Relaxed structures from a DFT study of CH2CHC(O)CHCHC adsorbed on Rh(211)

They can include metastable forms and reference structures, such as a clean host or a free molecule. Learned potentials proposed many of the starting structures, and made any amorphous part.

A slab (C6H5ORh72), relaxed in rev-vdW-DF2 with the first 36 atoms held:
84
Lattice="10.4379 0 0 -2.0876 10.227 0 0 0 25" pbc="T T F"
Rh 9.394 0.852 6
Rh 7.307 2.557 6
Rh 5.219 4.261 6
Rh 3.131 5.966 6
Rh 1.044 7.67 6
Rh -1.044 9.375 6
Rh 3.479 0 6.778
Rh 1.392 1.704 6.778
Rh -0.696 3.409 6.778
Rh 7.654 5.114 6.778
Rh 5.567 6.818 6.778
Rh 3.479 8.523 6.778
Rh 5.915 0.852 7.556
Rh 3.827 2.557 7.556
Rh 1.74 4.261 7.556
Rh -0.348 5.966 7.556
Rh 8.002 7.67 7.556
Rh 5.915 9.375 7.556
Rh 0 0 8.334
Rh 8.35 1.704 8.334
Rh 6.263 3.409 8.334
Rh 4.175 5.114 8.334
Rh 2.088 6.818 8.334
Rh 0 8.523 8.334
Rh 2.436 0.852 9.112
Rh 0.348 2.557 9.112
Rh 8.698 4.261 9.112
Rh 6.611 5.966 9.112
Rh 4.523 7.67 9.112
Rh 2.436 9.375 9.112
Rh 6.959 0 9.89
Rh 4.871 1.704 9.89
Rh 2.783 3.409 9.89
Rh 0.696 5.114 9.89
Rh -1.392 6.818 9.89
Rh 6.959 8.523 9.89
Rh 9.397 0.846 10.635
Rh 7.304 2.538 10.642
Rh 5.219 4.237 10.619
Rh 3.119 5.956 10.631
Rh 1.021 7.666 10.637
Rh -1.056 9.364 10.657
Rh 1.379 1.683 11.408
Rh 9.727 3.387 11.4
Rh 7.636 5.102 11.414
Rh 5.55 6.795 11.422
Rh 3.461 8.5 11.417
Rh 1.374 10.207 11.409
Rh 5.91 0.857 12.195
Rh 3.832 2.555 12.201
Rh 1.727 4.248 12.179
Rh -0.333 5.969 12.177
Rh 7.985 7.651 12.193
Rh 5.92 9.381 12.172
Rh 8.356 1.699 13.025
Rh 6.275 3.409 12.951
Rh 4.172 5.099 12.999
Rh 0.002 8.525 13.037
Rh 8.345 10.222 13.039
Rh 2.059 6.832 13.082
Rh 2.43 0.866 13.708
Rh 0.337 2.535 13.712
Rh 8.707 4.245 13.687
Rh 2.417 9.423 13.723
Rh 6.603 5.897 13.804
Rh 4.505 7.664 13.821
Rh 9.027 6.775 14.416
Rh 6.932 8.477 14.415
Rh 4.856 10.167 14.404
Rh 4.932 1.743 14.498
Rh 2.765 3.385 14.502
Rh 0.617 5.065 14.45
C 3.34 6.182 14.478
C 2.916 5.434 15.635
O 5.885 5.124 15.698
C 5.125 4.14 15.985
C 5.705 2.817 16.216
H 6.8 2.808 16.22
C 3.667 4.318 16.169
H 2.112 5.854 16.264
C 4.991 1.659 16.637
H 5.566 0.821 17.038
H 3.962 1.717 16.997
H 3.259 3.851 17.074

A slab (C6H5ORh72), relaxed in rev-vdW-DF2 with the first 36 atoms held:
84
Lattice="10.4379 0 0 -2.0876 10.227 0 0 0 25" pbc="T T F"
Rh 9.394 0.852 6
Rh 7.307 2.557 6
Rh 5.219 4.261 6
Rh 3.131 5.966 6
Rh 1.044 7.67 6
Rh -1.044 9.375 6
Rh 3.479 0 6.778
Rh 1.392 1.704 6.778
Rh -0.696 3.409 6.778
Rh 7.654 5.114 6.778
Rh 5.567 6.818 6.778
Rh 3.479 8.523 6.778
Rh 5.915 0.852 7.556
Rh 3.827 2.557 7.556
Rh 1.74 4.261 7.556
Rh -0.348 5.966 7.556
Rh 8.002 7.67 7.556
Rh 5.915 9.375 7.556
Rh 0 0 8.334
Rh 8.35 1.704 8.334
Rh 6.263 3.409 8.334
Rh 4.175 5.114 8.334
Rh 2.088 6.818 8.334
Rh 0 8.523 8.334
Rh 2.436 0.852 9.112
Rh 0.348 2.557 9.112
Rh 8.698 4.261 9.112
Rh 6.611 5.966 9.112
Rh 4.523 7.67 9.112
Rh 2.436 9.375 9.112
Rh 6.959 0 9.89
Rh 4.871 1.704 9.89
Rh 2.783 3.409 9.89
Rh 0.696 5.114 9.89
Rh -1.392 6.818 9.89
Rh 6.959 8.523 9.89
Rh 9.381 0.839 10.645
Rh 1.037 7.657 10.642
Rh -1.053 9.367 10.633
Rh 7.289 2.538 10.658
Rh 5.208 4.25 10.66
Rh 3.122 5.949 10.654
Rh 1.37 1.682 11.407
Rh 9.723 3.388 11.391
Rh 7.631 5.088 11.403
Rh 5.552 6.802 11.392
Rh 3.463 8.507 11.394
Rh 1.363 10.212 11.421
Rh 5.896 0.866 12.21
Rh 3.805 2.551 12.216
Rh 1.751 4.256 12.195
Rh -0.351 5.959 12.175
Rh 7.986 7.658 12.152
Rh 5.917 9.375 12.188
Rh 8.342 1.689 13.025
Rh 6.247 3.398 13.049
Rh 4.189 5.126 13.031
Rh 2.085 6.819 13.023
Rh 0.001 8.52 13.021
Rh -2.078 10.22 13.049
Rh 0.285 2.592 13.677
Rh 8.669 4.232 13.687
Rh 6.599 5.96 13.707
Rh 4.529 7.648 13.694
Rh 2.484 9.335 13.685
Rh 2.398 0.863 13.807
Rh 0.613 5.099 14.404
Rh 9.026 6.82 14.434
Rh 4.869 10.155 14.423
Rh 4.872 1.634 14.489
Rh 2.763 3.484 14.492
Rh 6.991 8.518 14.462
C -1.344 8.899 14.641
C -0.34 9.622 15.429
C 1.626 0.765 15.829
H 0.504 9.047 15.83
H 0.621 1.2 15.9
O 3.969 1.196 16.329
C 2.737 1.617 16.272
C 3.38 4.035 16.497
C 2.406 3.012 16.56
H 4.442 3.792 16.567
H 1.373 3.235 16.844
H 3.102 5.049 16.788

A slab (C6H5ORh72), relaxed in rev-vdW-DF2 with the first 36 atoms held:
84
Lattice="10.4379 0 0 -2.0876 10.227 0 0 0 25" pbc="T T F"
Rh 9.394 0.852 6
Rh 7.307 2.557 6
Rh 5.219 4.261 6
Rh 3.131 5.966 6
Rh 1.044 7.67 6
Rh -1.044 9.375 6
Rh 3.479 0 6.778
Rh 1.392 1.704 6.778
Rh -0.696 3.409 6.778
Rh 7.654 5.114 6.778
Rh 5.567 6.818 6.778
Rh 3.479 8.523 6.778
Rh 5.915 0.852 7.556
Rh 3.827 2.557 7.556
Rh 1.74 4.261 7.556
Rh -0.348 5.966 7.556
Rh 8.002 7.67 7.556
Rh 5.915 9.375 7.556
Rh 0 0 8.334
Rh 8.35 1.704 8.334
Rh 6.263 3.409 8.334
Rh 4.175 5.114 8.334
Rh 2.088 6.818 8.334
Rh 0 8.523 8.334
Rh 2.436 0.852 9.112
Rh 0.348 2.557 9.112
Rh 8.698 4.261 9.112
Rh 6.611 5.966 9.112
Rh 4.523 7.67 9.112
Rh 2.436 9.375 9.112
Rh 6.959 0 9.89
Rh 4.871 1.704 9.89
Rh 2.783 3.409 9.89
Rh 0.696 5.114 9.89
Rh -1.392 6.818 9.89
Rh 6.959 8.523 9.89
Rh 9.386 0.855 10.633
Rh 5.22 4.237 10.638
Rh 3.126 5.95 10.633
Rh 1.022 7.662 10.617
Rh -1.06 9.368 10.633
Rh 7.296 2.54 10.659
Rh 1.376 1.686 11.398
Rh 9.723 3.391 11.407
Rh 7.639 5.091 11.409
Rh 5.549 6.795 11.414
Rh 3.463 8.498 11.421
Rh 1.379 10.2 11.415
Rh 5.896 0.822 12.201
Rh 3.83 2.571 12.177
Rh 1.73 4.248 12.183
Rh -0.353 5.97 12.203
Rh 8.004 7.68 12.181
Rh 5.926 9.376 12.181
Rh -0.009 8.526 12.949
Rh -0.004 0.013 13
Rh 8.346 1.7 13.042
Rh 6.265 3.413 13.041
Rh 2.078 6.811 13.004
Rh 4.203 5.094 13.085
Rh 2.421 0.857 13.684
Rh 0.334 2.54 13.71
Rh 8.713 4.257 13.706
Rh 6.666 5.956 13.721
Rh 4.529 7.659 13.819
Rh 2.367 9.346 13.809
Rh 4.837 1.671 14.416
Rh 6.935 8.518 14.435
Rh 4.835 10.186 14.416
Rh 2.761 3.323 14.451
Rh 0.678 5.083 14.505
C 3.309 6.229 14.479
Rh -1.374 6.857 14.501
C 2.691 5.649 15.642
O 1.407 8.498 15.676
H -1.142 9.414 15.762
C 0.815 7.437 16.043
C -1.546 8.452 16.094
C 1.444 6.106 16.201
H 3.288 4.949 16.252
C -0.619 7.412 16.4
H 7.983 8.503 16.71
H 1.096 5.562 17.089
H -0.914 6.618 17.095

A slab (C6H5ORh72), relaxed in rev-vdW-DF2 with the first 36 atoms held:
84
Lattice="10.4379 0 0 -2.0876 10.227 0 0 0 25" pbc="T T F"
Rh 9.394 0.852 6
Rh 7.307 2.557 6
Rh 5.219 4.261 6
Rh 3.131 5.966 6
Rh 1.044 7.67 6
Rh -1.044 9.375 6
Rh 3.479 0 6.778
Rh 1.392 1.704 6.778
Rh -0.696 3.409 6.778
Rh 7.654 5.114 6.778
Rh 5.567 6.818 6.778
Rh 3.479 8.523 6.778
Rh 5.915 0.852 7.556
Rh 3.827 2.557 7.556
Rh 1.74 4.261 7.556
Rh -0.348 5.966 7.556
Rh 8.002 7.67 7.556
Rh 5.915 9.375 7.556
Rh 0 0 8.334
Rh 8.35 1.704 8.334
Rh 6.263 3.409 8.334
Rh 4.175 5.114 8.334
Rh 2.088 6.818 8.334
Rh 0 8.523 8.334
Rh 2.436 0.852 9.112
Rh 0.348 2.557 9.112
Rh 8.698 4.261 9.112
Rh 6.611 5.966 9.112
Rh 4.523 7.67 9.112
Rh 2.436 9.375 9.112
Rh 6.959 0 9.89
Rh 4.871 1.704 9.89
Rh 2.783 3.409 9.89
Rh 0.696 5.114 9.89
Rh -1.392 6.818 9.89
Rh 6.959 8.523 9.89
Rh 7.309 2.548 10.643
Rh 1.028 7.67 10.627
Rh -1.06 9.364 10.646
Rh 9.384 0.84 10.653
Rh 5.205 4.248 10.668
Rh 3.136 5.942 10.656
Rh 1.375 1.677 11.407
Rh 9.734 3.383 11.401
Rh 7.646 5.09 11.402
Rh 5.546 6.809 11.411
Rh 3.475 8.514 11.404
Rh 1.382 10.2 11.417
Rh 5.921 0.855 12.192
Rh 3.829 2.546 12.184
Rh 1.738 4.254 12.191
Rh -0.338 5.961 12.183
Rh 7.997 7.665 12.172
Rh 5.894 9.372 12.186
Rh 2.055 6.795 12.939
Rh 10.432 -0.001 13.035
Rh 6.287 3.385 13.005
Rh -0.04 8.531 13.003
Rh 8.356 1.706 13.051
Rh 4.222 5.086 13.068
Rh 2.421 0.805 13.707
Rh 0.329 2.554 13.703
Rh 8.736 4.257 13.709
Rh 6.67 5.962 13.696
Rh 2.393 9.363 13.809
Rh 4.51 7.648 13.865
Rh 6.974 0.008 14.431
Rh 9.027 6.798 14.417
Rh 6.942 8.492 14.416
Rh 4.826 1.671 14.466
Rh 2.712 3.316 14.46
Rh 0.734 5.194 14.533
C 2.656 7.587 14.664
O 4.517 5.444 15.147
C 1.961 6.79 15.657
C 3.562 4.79 15.809
H 5.981 3.481 15.984
C 2.297 5.47 16.113
C 5.13 2.829 16.221
H 1.213 7.335 16.246
C 3.849 3.477 16.359
H 5.353 2.053 16.964
H 1.778 5.112 17.009
H 3.131 3.071 17.08

A slab (C6H5ORh72), relaxed in rev-vdW-DF2 with the first 36 atoms held:
84
Lattice="10.4379 0 0 -2.0876 10.227 0 0 0 25" pbc="T T F"
Rh 9.394 0.852 6
Rh 7.307 2.557 6
Rh 5.219 4.261 6
Rh 3.131 5.966 6
Rh 1.044 7.67 6
Rh -1.044 9.375 6
Rh 3.479 0 6.778
Rh 1.392 1.704 6.778
Rh -0.696 3.409 6.778
Rh 7.654 5.114 6.778
Rh 5.567 6.818 6.778
Rh 3.479 8.523 6.778
Rh 5.915 0.852 7.556
Rh 3.827 2.557 7.556
Rh 1.74 4.261 7.556
Rh -0.348 5.966 7.556
Rh 8.002 7.67 7.556
Rh 5.915 9.375 7.556
Rh 0 0 8.334
Rh 8.35 1.704 8.334
Rh 6.263 3.409 8.334
Rh 4.175 5.114 8.334
Rh 2.088 6.818 8.334
Rh 0 8.523 8.334
Rh 2.436 0.852 9.112
Rh 0.348 2.557 9.112
Rh 8.698 4.261 9.112
Rh 6.611 5.966 9.112
Rh 4.523 7.67 9.112
Rh 2.436 9.375 9.112
Rh 6.959 0 9.89
Rh 4.871 1.704 9.89
Rh 2.783 3.409 9.89
Rh 0.696 5.114 9.89
Rh -1.392 6.818 9.89
Rh 6.959 8.523 9.89
Rh 7.3 2.549 10.65
Rh 1.039 7.656 10.625
Rh -1.065 9.38 10.622
Rh 9.384 0.845 10.653
Rh 5.208 4.253 10.664
Rh 3.119 5.946 10.665
Rh 1.395 1.678 11.441
Rh 9.732 3.378 11.404
Rh 7.638 5.091 11.399
Rh 5.553 6.797 11.393
Rh 3.458 8.495 11.404
Rh 1.369 10.209 11.407
Rh 5.89 0.847 12.184
Rh 3.821 2.557 12.221
Rh 1.753 4.258 12.223
Rh -0.348 5.936 12.159
Rh 7.996 7.664 12.17
Rh 5.911 9.38 12.176
Rh -0.015 8.506 12.941
Rh 8.34 1.713 13.038
Rh 6.254 3.41 13.037
Rh 8.338 10.221 13.013
Rh 4.158 5.107 13.052
Rh 2.082 6.833 13.098
Rh 0.295 2.571 13.691
Rh 8.685 4.27 13.71
Rh 6.603 5.944 13.695
Rh 4.552 7.647 13.697
Rh 2.446 0.768 13.814
Rh 2.457 9.328 13.753
Rh 4.94 1.671 14.438
Rh -1.355 6.843 14.432
Rh 6.94 8.462 14.412
Rh 4.895 10.164 14.409
Rh 2.66 3.346 14.533
Rh 0.662 5.161 14.464
C 0.666 7.487 14.609
C 1.228 8.596 15.411
C 0.38 9.805 15.654
H -0.693 9.643 15.823
C 3.033 0.847 16.072
H 2.003 8.373 16.163
O 4.33 0.985 16.259
C 2.185 2.036 16.306
H 1.107 1.859 16.386
C 2.727 3.288 16.682
H 3.782 3.355 16.96
H 2.065 4.04 17.115
